Relaxed point defects in BiSb7Te12 (C2/m)

Each is one defect in a periodic cell, named by the atoms that it adds and removes. Nearby atoms may have rearranged, and its site needn't be the most stable one. Unless it was free, the lattice is the bulk crystal's, which may come from another functional.

One Te vacancy (Bi4Sb28Te47), relaxed in r2SCAN+D4:
79
Lattice="-2.4954 8.6039 -10.4126 -2.4954 -8.6039 -10.4126 -19.9033 0 -20.8184" pbc="T T T"
Te -22.366 -0.042 -37.984
Te -21.129 -2.15 -34.924
Te -21.151 2.142 -34.905
Sb -19.899 -0.009 -33.204
Te -18.712 -2.159 -31.262
Te -22.405 -0.008 -31.301
Te -22.378 -4.36 -31.209
Te -14.963 0.008 -31.234
Te -18.692 2.157 -31.227
Sb -17.395 -4.292 -29.275
Sb -17.404 4.291 -29.262
Sb -21.153 6.409 -29.302
Sb -21.089 -6.551 -29.223
Bi -17.537 -0.042 -29.203
Sb -21.538 -2.457 -29.134
Sb -21.166 2.092 -29.139
Te -19.953 -4.316 -27.59
Te -12.431 0.013 -27.595
Te -19.92 4.294 -27.577
Te -16.145 -2.228 -27.538
Te -20.066 -0.049 -27.506
Te -16.178 2.206 -27.525
Te -18.697 2.198 -24.582
Te -14.946 -4.31 -24.476
Te -18.718 -2.231 -24.514
Te -11.18 -2.133 -24.527
Te -14.823 -0.01 -24.53
Te -11.216 2.153 -24.459
Te -14.943 4.299 -24.474
Sb -17.392 4.284 -22.926
Sb -17.404 -4.294 -22.827
Sb -13.661 -2.144 -22.848
Bi -17.399 -0.016 -22.84
Sb -13.659 2.138 -22.753
Sb -13.705 -6.454 -22.738
Sb -9.912 0.119 -22.659
Sb -13.786 6.481 -22.685
Te -12.436 -4.304 -20.781
Te -16.149 -2.167 -20.844
Te -8.733 -2.165 -20.798
Te -19.889 0 -20.827
Te -12.44 0.005 -20.819
Te -16.165 2.158 -20.826
Te -8.71 2.212 -20.843
Te -12.446 4.309 -20.817
Sb -14.911 0.015 -18.868
Bi -7.51 0.033 -18.885
Sb -11.269 -6.403 -18.811
Sb -7.434 -4.23 -18.789
Sb -11.228 -2.132 -18.803
Sb -11.163 2.216 -18.803
Sb -11.149 6.398 -18.775
Sb -6.996 4.508 -18.704
Te -13.705 -2.136 -17.155
Te -13.7 2.165 -17.179
Te -9.906 4.315 -17.164
Te -9.976 -4.285 -17.138
Te -6.167 -2.162 -17.132
Te -10.027 0.031 -17.116
Te -6.127 2.239 -17.136
Te -5 -4.311 -14.119
Te -8.758 -2.194 -14.131
Te -4.878 -0.021 -14.11
Te -8.769 2.194 -14.119
Te -5.013 4.357 -14.099
Te -12.435 0.01 -14.039
Sb -7.514 4.355 -12.583
Sb -3.788 -6.483 -12.508
Sb -7.495 -4.24 -12.477
Sb -3.735 -2.133 -12.393
Bi -7.477 -0.064 -12.405
Sb -3.654 2.07 -12.387
Sb -3.744 6.385 -12.341
Te -6.197 -2.175 -10.441
Te -2.511 4.302 -10.409
Te -6.197 2.132 -10.316
Sb -5.097 0.153 -8.58
Te -3.787 2.155 -6.75
Te -2.528 0.001 -3.641

One Te vacancy (Bi4Sb28Te47, charge +1, atomic moments summing to 0.5 μB), loosely relaxed in r2SCAN+rVV10:
79
Lattice="-2.4927 8.5956 -10.3441 -2.4927 -8.5956 -10.3441 -14.8992 0 0.0075" pbc="T T T"
Te -12.434 0.01 -20.665
Te -4.996 0.003 -20.679
Sb -14.948 -0.002 -18.73
Bi -7.484 -0.034 -18.648
Te -13.723 -2.141 -16.995
Te -17.423 0.009 -17.019
Te -10.065 0.001 -16.95
Te -13.701 2.123 -16.984
Te -6.217 2.237 -16.999
Te -6.199 -2.228 -16.94
Te -8.721 -2.196 -14.084
Te -4.888 0.018 -14.091
Te -8.739 2.227 -14.064
Te -12.417 -4.284 -14.013
Te -4.98 -4.315 -14.03
Te -16.141 -2.133 -14.031
Te -12.416 0.02 -13.997
Te -16.132 2.16 -14.025
Te -12.415 4.3 -13.991
Te -4.998 4.344 -14.028
Sb -3.727 -6.449 -12.366
Sb -14.954 -4.324 -12.372
Sb -7.475 -4.28 -12.352
Sb -11.153 -2.158 -12.379
Sb -3.721 -2.148 -12.36
Bi -7.432 0.014 -12.358
Sb -3.705 2.148 -12.366
Sb -11.178 -6.452 -12.31
Sb -14.927 0.021 -12.296
Sb -11.208 2.162 -12.29
Sb -7.478 4.249 -12.326
Sb -14.949 4.309 -12.327
Sb -11.199 6.432 -12.297
Sb -3.767 6.43 -12.31
Te -17.4 -4.321 -10.411
Te -6.232 -2.151 -10.388
Te -17.389 0.008 -10.391
Te -13.655 -6.422 -10.341
Te -9.955 -4.292 -10.337
Te -13.733 -2.165 -10.274
Te -9.952 -0.001 -10.344
Te -6.16 2.081 -10.259
Te -13.674 2.153 -10.341
Te -9.941 4.298 -10.317
Te -2.5 4.286 -10.334
Te -13.665 6.427 -10.32
Te -6.236 6.442 -10.312
Te -6.173 -6.353 -10.247
Sb -16.063 -2.148 -8.475
Sb -16.148 -6.436 -8.37
Sb -5.017 -4.349 -8.435
Sb -8.674 -2.158 -8.382
Sb -16.171 2.139 -8.356
Sb -8.698 2.161 -8.354
Sb -8.75 -6.455 -8.334
Sb -12.371 -4.311 -8.293
Sb -4.976 -0.057 -8.333
Bi -12.395 0.023 -8.296
Sb -12.41 4.288 -8.311
Sb -4.967 4.306 -8.327
Sb -16.155 6.433 -8.35
Sb -8.731 6.445 -8.336
Te -14.915 -4.28 -6.699
Te -7.445 -4.295 -6.7
Te -15.006 -0.045 -6.654
Te -7.423 -0.01 -6.686
Te -3.772 2.113 -6.689
Te -14.938 4.288 -6.664
Te -7.478 4.279 -6.663
Te -11.12 -2.214 -6.608
Te -11.135 2.211 -6.587
Te -13.707 -2.21 -3.697
Te -6.167 -2.143 -3.666
Te -2.516 -0.063 -3.705
Te -9.836 -0.004 -3.692
Te -13.69 2.193 -3.737
Te -6.197 2.151 -3.675
Bi -12.413 -0.01 -1.979
Sb -4.989 -0.041 -2.022

One Te vacancy (Bi4Sb28Te47, charge +2), relaxed in HSE06:
79
Lattice="-2.4927 8.5956 -10.3441 -2.4927 -8.5956 -10.3441 -14.8992 0 0.0075" pbc="T T T"
Te -4.993 0.004 -20.677
Te -12.423 0.005 -20.649
Sb -14.937 0.001 -18.754
Bi -7.491 -0.071 -18.673
Te -17.415 0.002 -17.077
Te -6.17 -2.229 -16.966
Te -13.716 -2.141 -17.037
Te -10.069 -0.006 -16.99
Te -13.703 2.116 -17.017
Te -6.199 2.2 -17.044
Te -12.397 -4.304 -13.958
Te -4.982 -4.301 -13.977
Te -8.73 -2.216 -14.039
Te -16.134 -2.138 -13.974
Te -4.874 0.006 -14.028
Te -16.119 2.158 -13.987
Te -8.735 2.273 -14.013
Te -4.983 4.327 -13.965
Te -12.402 0.019 -13.935
Te -12.425 4.322 -13.923
Sb -14.976 -4.333 -12.352
Sb -11.117 -2.166 -12.387
Sb -7.508 4.341 -12.415
Sb -11.166 -6.452 -12.276
Sb -3.697 -6.418 -12.335
Sb -7.461 -4.268 -12.325
Sb -3.701 -2.148 -12.33
Sb -14.935 0.038 -12.269
Bi -7.425 -0.017 -12.33
Sb -3.658 2.121 -12.346
Sb -11.203 2.168 -12.256
Sb -14.967 4.318 -12.311
Sb -11.259 6.444 -12.252
Sb -3.769 6.427 -12.298
Te -17.384 -4.326 -10.408
Te -6.233 -2.152 -10.393
Te -17.38 0.014 -10.394
Te -13.646 -6.434 -10.34
Te -9.95 -4.3 -10.334
Te -13.732 -2.158 -10.26
Te -9.951 0.005 -10.336
Te -13.67 2.156 -10.336
Te -9.93 4.292 -10.301
Te -2.498 4.291 -10.333
Te -13.653 6.431 -10.334
Te -6.225 6.437 -10.298
Te -6.178 -6.366 -10.242
Te -6.172 2.107 -10.25
Sb -15.936 -2.16 -8.492
Sb -5.111 0.181 -8.479
Sb -16.132 -6.446 -8.404
Sb -5.062 -4.49 -8.447
Sb -8.676 -2.166 -8.406
Sb -16.165 2.155 -8.388
Sb -16.153 6.428 -8.358
Sb -8.78 -6.484 -8.337
Sb -12.337 -4.319 -8.297
Bi -12.376 0.039 -8.312
Sb -8.753 2.208 -8.348
Sb -12.397 4.302 -8.323
Sb -4.956 4.358 -8.313
Sb -8.736 6.451 -8.343
Te -14.87 -4.298 -6.746
Te -7.465 -4.322 -6.746
Te -11.102 -2.231 -6.652
Te -14.982 -0.027 -6.705
Te -7.469 0.021 -6.748
Te -3.777 2.166 -6.739
Te -14.925 4.291 -6.714
Te -7.472 4.294 -6.693
Te -11.143 2.243 -6.612
Te -13.719 -2.221 -3.651
Te -13.698 2.211 -3.698
Te -6.168 -2.135 -3.639
Te -9.829 -0.024 -3.63
Te -2.501 -0.039 -3.621
Te -6.172 2.112 -3.606
Sb -4.979 -0.067 -2.019
Bi -12.425 -0.003 -1.951

One Te vacancy (Bi4Sb28Te47, charge +1, atomic moments summing to 0.5 μB), relaxed in HSE06:
79
Lattice="-2.4927 8.5956 -10.3441 -2.4927 -8.5956 -10.3441 -14.8992 0 0.0075" pbc="T T T"
Te -12.443 0.014 -20.664
Sb -14.953 -0.008 -18.773
Bi -7.487 -0.063 -18.668
Te -13.721 -2.14 -17.054
Te -17.432 0.007 -17.081
Te -6.2 2.213 -17.051
Te -6.19 -2.258 -16.992
Te -10.081 -0.009 -16.995
Te -13.71 2.116 -17.027
Te -12.42 -4.282 -13.97
Te -4.993 -4.295 -13.977
Te -8.739 -2.217 -14.04
Te -16.159 -2.124 -13.98
Te -4.883 0.014 -14.039
Te -16.133 2.159 -13.98
Te -8.736 2.25 -13.99
Te -12.416 0.034 -13.946
Te -12.419 4.309 -13.936
Te -4.996 4.316 -13.948
Sb -14.975 -4.318 -12.367
Sb -11.129 -2.162 -12.404
Sb -11.17 -6.458 -12.289
Sb -3.71 -6.417 -12.345
Sb -7.479 -4.274 -12.322
Sb -3.717 -2.143 -12.331
Sb -14.946 0.037 -12.264
Bi -7.421 0.013 -12.318
Sb -3.693 2.131 -12.346
Sb -11.215 2.165 -12.265
Sb -7.447 4.194 -12.261
Sb -14.964 4.318 -12.322
Sb -11.191 6.427 -12.281
Sb -3.768 6.429 -12.308
Te -13.656 -6.422 -10.351
Te -17.402 -4.316 -10.413
Te -6.231 -2.144 -10.374
Te -17.389 0.006 -10.385
Te -2.506 -8.586 -10.337
Te -9.953 -4.287 -10.331
Te -13.74 -2.159 -10.259
Te -9.953 0.001 -10.339
Te -6.185 2.107 -10.305
Te -13.677 2.154 -10.344
Te -9.948 4.311 -10.319
Te -2.499 4.287 -10.344
Te -13.663 6.436 -10.337
Te -6.237 6.446 -10.313
Te -6.182 -6.362 -10.234
Sb -5.068 -4.45 -8.465
Sb -15.972 -2.14 -8.506
Sb -16.143 -6.441 -8.4
Sb -8.666 -2.166 -8.408
Sb -16.177 2.148 -8.381
Sb -8.685 2.173 -8.389
Sb -4.968 4.308 -8.351
Sb -16.15 6.425 -8.382
Sb -8.731 6.445 -8.361
Sb -8.778 -6.47 -8.343
Sb -12.354 -4.312 -8.294
Bi -12.376 0.044 -8.314
Sb -5.007 -0.004 -8.313
Sb -12.396 4.292 -8.324
Te -14.884 -4.295 -6.745
Te -7.472 -4.31 -6.74
Te -11.109 -2.221 -6.653
Te -14.994 -0.023 -6.702
Te -7.437 0.016 -6.737
Te -3.772 2.131 -6.735
Te -14.937 4.29 -6.721
Te -7.471 4.287 -6.719
Te -11.118 2.239 -6.633
Te -13.718 -2.218 -3.656
Te -13.709 2.218 -3.692
Te -6.172 -2.147 -3.604
Te -2.512 -0.054 -3.644
Te -9.833 0.006 -3.635
Te -6.195 2.15 -3.613
Sb -4.995 -0.089 -2.04
Bi -12.402 -0.009 -1.95

One Te vacancy (Bi4Sb28Te47), relaxed in HSE06:
79
Lattice="-2.4927 8.5956 -10.3441 -2.4927 -8.5956 -10.3441 -14.8992 0 0.0075" pbc="T T T"
Sb -14.906 0.015 -18.772
Bi -7.493 0.033 -18.793
Te -13.713 -2.131 -17.059
Te -17.354 -0.066 -17.057
Te -13.704 2.142 -17.083
Te -6.174 -2.171 -17.035
Te -10.03 0.028 -17.023
Te -6.066 2.247 -17.009
Te -12.425 -4.276 -13.966
Te -4.986 -4.301 -14.019
Te -8.73 -2.196 -14.018
Te -16.126 -2.135 -14.001
Te -4.857 -0.026 -14.006
Te -16.135 2.134 -13.959
Te -8.757 2.197 -14.022
Te -12.448 4.289 -13.959
Te -5.007 4.368 -13.99
Te -12.42 0.022 -13.922
Sb -3.796 -6.484 -12.464
Sb -14.881 -4.322 -12.502
Sb -7.531 4.333 -12.511
Sb -7.493 -4.23 -12.38
Sb -3.734 -2.133 -12.325
Bi -7.488 -0.079 -12.293
Sb -14.892 0.001 -12.266
Sb -3.644 2.043 -12.304
Sb -14.901 4.312 -12.342
Sb -3.743 6.365 -12.265
Sb -11.156 6.452 -12.343
Sb -11.147 -6.462 -12.241
Sb -11.293 -2.107 -12.158
Sb -11.216 2.146 -12.237
Te -13.646 -6.441 -10.365
Te -6.21 -6.397 -10.382
Te -13.692 -2.158 -10.371
Te -2.514 -0.002 -10.411
Te -13.662 6.429 -10.362
Te -17.369 -4.385 -10.316
Te -9.944 -4.288 -10.337
Te -6.193 -2.169 -10.35
Te -9.971 0.012 -10.345
Te -13.696 2.15 -10.339
Te -9.935 4.291 -10.288
Te -2.52 4.302 -10.338
Te -6.24 6.46 -10.305
Te -6.205 2.132 -10.24
Sb -5.141 0.171 -8.53
Sb -12.371 -4.292 -8.361
Sb -12.4 4.298 -8.359
Sb -16.154 6.395 -8.44
Sb -16.058 -6.577 -8.325
Sb -8.653 -6.369 -8.321
Sb -16.46 -2.511 -8.297
Sb -8.646 -2.225 -8.299
Bi -12.545 -0.04 -8.327
Sb -16.161 2.096 -8.256
Sb -8.778 2.217 -8.333
Sb -4.925 4.365 -8.335
Sb -8.716 6.468 -8.342
Sb -4.308 -4.04 -8.202
Te -14.942 -4.351 -6.712
Te -7.461 -4.304 -6.699
Te -11.173 -2.241 -6.664
Te -7.477 0.001 -6.724
Te -11.196 2.22 -6.651
Te -3.797 2.182 -6.714
Te -14.933 4.29 -6.715
Te -7.496 4.322 -6.701
Te -15.076 -0.034 -6.637
Te -13.677 2.204 -3.757
Te -13.723 -2.235 -3.652
Te -9.793 -0.016 -3.666
Te -6.204 -2.145 -3.642
Te -2.506 0 -3.628
Te -6.196 2.179 -3.586
Bi -12.386 -0.014 -1.982
Sb -4.917 0.141 -1.809
Te -14.879 0.001 -0.004
Te -7.443 0.008 -0.023

Sb in place of one Bi atom (Bi7Sb57Te96), relaxed in r2SCAN+rVV10:
160
Lattice="0 17.1911 0 12.4064 8.5956 -10.3516 -4.9854 0 -20.6882" pbc="T T T"
Te 6.168 15.053 -27.368
Te 6.17 19.336 -27.369
Te 6.225 10.807 -27.33
Te 6.23 23.579 -27.33
Te -0.017 4.306 -24.365
Te 3.695 6.455 -24.381
Te 7.428 8.593 -24.377
Te 3.693 10.729 -24.381
Te -0.017 12.875 -24.369
Te 7.418 12.893 -24.364
Te 3.71 15.035 -24.372
Te 0.07 17.188 -24.414
Te 7.406 17.186 -24.356
Te 3.711 19.342 -24.37
Te 7.419 21.48 -24.365
Te -0.037 8.59 -24.348
Sb -2.526 4.292 -22.705
Sb 1.214 6.449 -22.659
Sb 4.959 8.597 -22.683
Sb 1.214 10.745 -22.659
Sb 8.666 10.745 -22.671
Sb -2.521 12.897 -22.708
Sb 4.924 12.875 -22.695
Sb 1.237 15.038 -22.684
Sb 8.651 15.031 -22.671
Bi -2.486 17.191 -22.7
Sb 1.238 19.346 -22.685
Sb 8.651 19.351 -22.667
Sb 4.927 21.51 -22.695
Sb 8.666 23.64 -22.671
Sb -2.495 8.596 -22.641
Sb 4.949 17.192 -22.649
Te -1.25 2.165 -20.69
Te 2.461 4.301 -20.691
Te -1.273 6.43 -20.7
Te 6.188 6.45 -20.703
Te 2.482 8.596 -20.704
Te 9.907 8.596 -20.691
Te 6.187 10.741 -20.702
Te -1.272 10.76 -20.7
Te 2.461 12.89 -20.694
Te 9.908 12.891 -20.699
Te -1.249 15.026 -20.693
Te 6.169 15.026 -20.704
Te 2.454 17.19 -20.69
Te 9.911 17.191 -20.698
Te 6.167 19.357 -20.701
Te 9.91 21.49 -20.701
Sb -3.732 2.159 -18.723
Sb 0.002 4.301 -18.684
Sb -3.761 6.446 -18.708
Sb 3.719 6.434 -18.717
Bi -0.018 8.595 -18.704
Sb 7.418 8.594 -18.741
Sb -3.761 10.742 -18.709
Sb 3.72 10.757 -18.716
Sb 0 12.89 -18.684
Sb 7.445 12.883 -18.702
Sb -3.733 15.029 -18.727
Sb 3.686 15.042 -18.708
Sb -0.036 17.191 -18.742
Bi 7.415 17.191 -18.692
Sb 3.686 19.338 -18.708
Sb 7.444 21.498 -18.701
Te -2.501 4.295 -17.022
Te 1.272 6.391 -16.973
Te -2.583 8.6 -16.985
Te 4.963 8.602 -17.032
Te 8.663 10.742 -17.021
Te 1.268 10.807 -16.973
Te -2.501 12.904 -17.023
Te 4.951 12.892 -17.022
Te 8.718 14.98 -16.988
Te 1.209 15.054 -17.018
Te -2.504 17.194 -17.033
Te 4.859 17.194 -16.978
Te 1.21 19.337 -17.016
Te 8.715 19.409 -16.987
Te 4.953 21.498 -17.024
Te 8.662 23.648 -17.019
Te -1.304 6.381 -14.066
Te 2.556 8.591 -14.064
Te -1.309 10.798 -14.067
Te 6.146 14.979 -14.071
Te 10.005 17.187 -14.073
Te 6.14 19.392 -14.072
Te -1.261 2.129 -14.019
Te 2.462 4.284 -14.019
Te 6.203 6.45 -14.025
Te 9.904 8.59 -14.011
Te 6.204 10.733 -14.024
Te 2.462 12.897 -14.019
Te 9.913 12.883 -14.024
Te -1.26 15.05 -14.019
Te 2.448 17.185 -14.004
Te 9.914 21.492 -14.027
Sb -0.039 4.296 -12.359
Bi 0.001 8.595 -12.351
Sb -0.042 12.892 -12.358
Sb 7.414 12.898 -12.361
Bi 7.451 17.19 -12.358
Sb 7.411 21.482 -12.361
Sb 3.727 6.445 -12.332
Sb 7.449 8.596 -12.299
Sb 3.727 10.746 -12.333
Sb 11.15 10.757 -12.326
Sb 3.693 15.031 -12.322
Sb 11.178 15.042 -12.34
Sb -0.012 17.19 -12.293
Sb 11.177 19.342 -12.342
Sb 3.694 19.351 -12.319
Sb 11.149 23.626 -12.329
Te 4.955 8.595 -10.351
Te 8.668 10.759 -10.357
Te 8.694 15.025 -10.35
Te 12.403 17.191 -10.356
Te 8.668 23.621 -10.358
Te 1.217 2.163 -10.346
Te 1.243 6.427 -10.349
Te 1.243 10.763 -10.346
Te 4.957 12.896 -10.347
Te 1.217 15.027 -10.349
Te 4.962 17.191 -10.339
Te 8.693 19.355 -10.348
Te 4.957 21.485 -10.349
Sb -1.267 2.147 -8.359
Sb -1.238 6.433 -8.375
Sb 6.184 6.445 -8.363
Sb 2.463 8.595 -8.402
Bi 9.909 8.594 -8.354
Sb 6.183 10.742 -8.365
Sb -1.237 10.756 -8.372
Sb -1.266 15.042 -8.356
Sb 6.215 15.029 -8.37
Sb 9.909 17.189 -8.407
Sb 6.215 19.352 -8.368
Sb 2.497 4.293 -8.337
Sb 2.5 12.898 -8.338
Sb 9.944 12.888 -8.344
Bi 2.463 17.191 -8.341
Sb 9.947 21.493 -8.347
Te -0.001 4.308 -6.674
Te 3.706 6.46 -6.673
Te 0.007 8.6 -6.691
Te 3.709 10.74 -6.672
Te -0.001 12.891 -6.672
Te 7.454 12.891 -6.671
Te 7.458 17.197 -6.687
Te 7.455 21.499 -6.671
Te 7.354 8.599 -6.637
Te 3.771 14.988 -6.622
Te -0.092 17.195 -6.627
Te 3.766 19.404 -6.622
Te 1.189 2.202 -3.726
Te 1.248 6.449 -3.68
Te 1.25 10.732 -3.681
Te 1.195 14.98 -3.727
Te 0 0 -0.007
Te 0.001 4.297 -0.01
Te 0.001 12.894 -0.01

Bi in place of one Te atom (Bi9Sb56Te95, charge -1), relaxed in r2SCAN+rVV10:
160
Lattice="0 17.1911 0 12.4064 8.5956 -10.3516 -4.9854 0 -20.6882" pbc="T T T"
Te 7.421 8.597 -31.025
Te 7.415 12.897 -31.019
Te 7.42 17.187 -31.017
Te 7.421 21.49 -31.027
Sb 4.987 12.942 -28.854
Sb 4.973 17.124 -28.909
Te 6.23 10.783 -27.274
Te 6.18 19.353 -27.331
Te 6.234 23.58 -27.314
Bi 6.171 15.056 -27.042
Te 3.675 6.383 -24.413
Te 7.525 8.587 -24.398
Te 3.648 10.797 -24.403
Te 7.433 12.887 -24.353
Te 3.695 15.048 -24.355
Te 0.058 17.189 -24.395
Te 3.713 19.335 -24.361
Te 7.435 21.484 -24.354
Te -0.039 4.303 -24.344
Te -0.043 8.593 -24.336
Te -0.036 12.885 -24.348
Te 7.422 17.193 -24.342
Sb -2.553 4.297 -22.658
Bi 4.949 8.58 -22.696
Sb 1.199 10.748 -22.66
Sb 8.699 10.724 -22.658
Sb -2.537 12.895 -22.696
Sb 4.922 12.881 -22.684
Sb 8.664 15.032 -22.658
Bi -2.5 17.196 -22.688
Sb 1.228 19.355 -22.676
Sb 4.914 21.514 -22.704
Sb 8.69 23.64 -22.675
Sb 1.15 6.44 -22.621
Sb -2.511 8.593 -22.603
Sb 1.213 15.046 -22.648
Sb 4.957 17.204 -22.626
Sb 8.667 19.375 -22.646
Te -1.253 2.165 -20.676
Te 2.467 4.299 -20.684
Te -1.248 6.432 -20.714
Te 2.472 8.6 -20.686
Te -1.278 10.763 -20.681
Te 6.205 10.759 -20.68
Te 2.467 12.893 -20.686
Te 9.913 12.895 -20.686
Te -1.251 15.028 -20.683
Te 6.181 15.028 -20.694
Te 2.468 17.193 -20.686
Te 6.179 19.36 -20.685
Te 9.915 21.486 -20.684
Te 6.206 23.625 -20.685
Sb -3.742 2.163 -18.717
Sb 0.001 4.308 -18.68
Sb 3.725 6.436 -18.713
Bi -0.042 8.59 -18.684
Sb 7.42 8.596 -18.731
Sb -3.767 10.738 -18.71
Sb 3.721 10.753 -18.708
Sb -0.001 12.89 -18.67
Sb 7.455 12.897 -18.678
Sb -3.735 15.03 -18.705
Sb 3.691 15.041 -18.702
Sb -0.035 17.191 -18.735
Bi 7.417 17.193 -18.681
Sb 3.689 19.342 -18.7
Sb 7.451 21.486 -18.668
Sb -3.828 6.438 -18.526
Te -2.488 4.286 -16.985
Te 1.273 6.392 -16.965
Te 4.963 8.603 -17.024
Te 8.664 10.741 -17.009
Te 1.265 10.804 -16.966
Te -2.495 12.901 -17.012
Te 4.953 12.892 -17.013
Te 8.725 14.986 -16.969
Te 1.217 15.055 -17.01
Te -2.486 17.199 -17.027
Te 4.86 17.195 -16.968
Te 1.211 19.339 -17.013
Te 8.721 19.404 -16.963
Te 4.949 21.5 -17.009
Te 8.661 23.65 -17.004
Te -2.572 8.614 -16.939
Te -1.29 6.386 -14.053
Te 2.562 8.604 -14.061
Te -1.234 2.132 -14.004
Te 2.469 4.28 -14.014
Te 6.199 6.453 -14.017
Te 9.91 8.594 -14.002
Te -1.295 10.809 -14.05
Te 6.214 10.751 -14.013
Te 2.472 12.902 -14.013
Te 9.918 12.889 -13.996
Te -1.236 15.047 -14.012
Te 6.16 14.981 -14.047
Te 2.462 17.181 -13.999
Te 10.013 17.182 -14.045
Te 6.153 19.382 -14.048
Te 9.92 21.482 -14.007
Sb -0.016 4.304 -12.344
Sb 3.778 6.45 -12.343
Bi 0.02 8.598 -12.339
Sb 7.47 8.625 -12.272
Sb 3.747 10.743 -12.339
Sb 11.146 10.774 -12.28
Sb -0.022 12.895 -12.346
Sb 7.434 12.907 -12.318
Sb 3.712 15.033 -12.318
Sb 11.178 15.045 -12.303
Sb 0.015 17.189 -12.283
Bi 7.473 17.183 -12.312
Sb 11.179 19.324 -12.291
Sb 3.716 19.357 -12.322
Sb 7.44 21.454 -12.317
Sb 11.135 23.625 -12.337
Te 8.657 10.741 -10.358
Te 8.682 19.381 -10.358
Te -2.489 0.001 -10.332
Te 1.218 2.166 -10.334
Te 4.95 4.3 -10.342
Te 1.245 6.432 -10.329
Te -2.492 8.594 -10.335
Te 4.953 8.593 -10.341
Te 1.246 10.762 -10.329
Te 4.958 12.898 -10.329
Te 1.222 15.028 -10.335
Te 8.706 15.026 -10.317
Te 4.957 17.189 -10.33
Te 8.668 23.624 -10.346
Sb -1.262 2.154 -8.354
Sb -1.225 6.436 -8.375
Sb 6.185 6.445 -8.356
Sb 2.468 8.595 -8.393
Sb 6.196 10.742 -8.362
Sb -1.229 10.75 -8.367
Sb 6.228 15.032 -8.382
Sb 6.233 19.351 -8.376
Sb 2.499 4.293 -8.33
Bi 9.909 8.597 -8.339
Sb 2.507 12.899 -8.328
Sb -1.26 15.039 -8.345
Bi 2.467 17.194 -8.33
Sb 9.944 21.49 -8.344
Te -0.002 4.312 -6.664
Te 3.711 6.458 -6.661
Te 0.008 8.599 -6.68
Te 3.715 10.742 -6.665
Te -0.003 12.888 -6.664
Te 7.445 17.203 -6.659
Te 7.451 21.488 -6.669
Te 7.358 8.599 -6.623
Te 7.434 12.9 -6.642
Te 3.774 14.988 -6.62
Te -0.095 17.196 -6.619
Te 3.772 19.406 -6.62
Te 1.178 2.209 -3.7
Te 1.24 6.453 -3.653
Te 1.241 10.729 -3.659
Te 1.19 14.981 -3.718

Bi in place of one Te atom (Bi5Sb28Te47, charge -1), relaxed in HSE06:
80
Lattice="-2.4927 8.5956 -10.3441 -2.4927 -8.5956 -10.3441 -14.8992 0 0.0075" pbc="T T T"
Sb -14.934 -0.001 -18.787
Bi -7.488 0.005 -18.734
Te -13.691 -2.147 -17.093
Te -17.399 0 -17.098
Te -13.692 2.144 -17.098
Te -6.186 -2.237 -17.046
Te -10.066 -0.012 -17.041
Te -6.175 2.198 -17.008
Te -12.43 -4.288 -13.968
Te -4.954 -4.288 -13.963
Te -8.74 -2.223 -14.011
Te -12.435 -0.001 -13.956
Te -4.858 -0.01 -14.011
Te -8.749 2.199 -14.027
Te -12.43 4.278 -13.981
Te -4.971 4.3 -13.984
Te -16.129 -2.14 -13.947
Te -16.135 2.137 -13.945
Sb -11.163 -6.443 -12.345
Sb -3.744 -6.391 -12.27
Sb -14.952 -4.295 -12.312
Sb -7.495 -4.266 -12.331
Sb -11.257 -2.165 -12.275
Sb -3.723 -2.153 -12.307
Bi -7.443 -0.029 -12.309
Sb -3.722 2.106 -12.281
Sb -11.195 2.158 -12.335
Sb -7.467 4.244 -12.327
Sb -14.941 4.296 -12.341
Sb -11.135 6.439 -12.347
Sb -3.765 6.431 -12.333
Sb -14.905 -0.008 -12.242
Te -6.242 -6.465 -10.392
Te -9.933 -4.296 -10.356
Te -13.658 -2.162 -10.379
Te -9.934 -0.007 -10.353
Te -6.219 2.191 -10.391
Te -9.946 4.302 -10.37
Te -2.495 4.297 -10.355
Te -13.651 6.432 -10.351
Te -6.234 6.431 -10.375
Te -13.659 -6.434 -10.345
Te -2.497 -4.294 -10.349
Te -6.193 -2.171 -10.34
Te -2.503 0 -10.344
Te -13.681 2.163 -10.349
Sb -16.139 -6.429 -8.412
Sb -8.699 -6.441 -8.404
Sb -12.401 -4.284 -8.366
Sb -8.664 -2.166 -8.416
Bi -12.445 -0.01 -8.385
Sb -16.17 2.147 -8.398
Sb -8.664 2.155 -8.42
Sb -12.391 4.288 -8.373
Sb -4.958 4.294 -8.377
Sb -16.124 6.428 -8.405
Sb -8.716 6.445 -8.408
Sb -4.949 -0.067 -8.276
Sb -4.919 -4.251 -8.206
Sb -16.239 -2.151 -8.205
Te -14.916 -4.315 -6.71
Te -7.477 -4.305 -6.714
Te -11.132 -2.233 -6.688
Te -15.013 0.007 -6.656
Te -7.475 0.001 -6.729
Te -3.75 2.146 -6.721
Te -11.13 2.216 -6.7
Te -14.909 4.294 -6.738
Te -7.469 4.291 -6.744
Bi -3.768 -2.133 -6.412
Te -13.702 -2.223 -3.675
Te -9.829 0.016 -3.683
Te -13.701 2.238 -3.657
Te -6.203 -2.147 -3.645
Te -2.471 0.017 -3.618
Te -6.194 2.164 -3.626
Bi -12.397 0.004 -1.984
Sb -4.93 0.04 -1.918
Te -14.899 -0.004 -0.004
Te -7.451 -0.006 -0.025
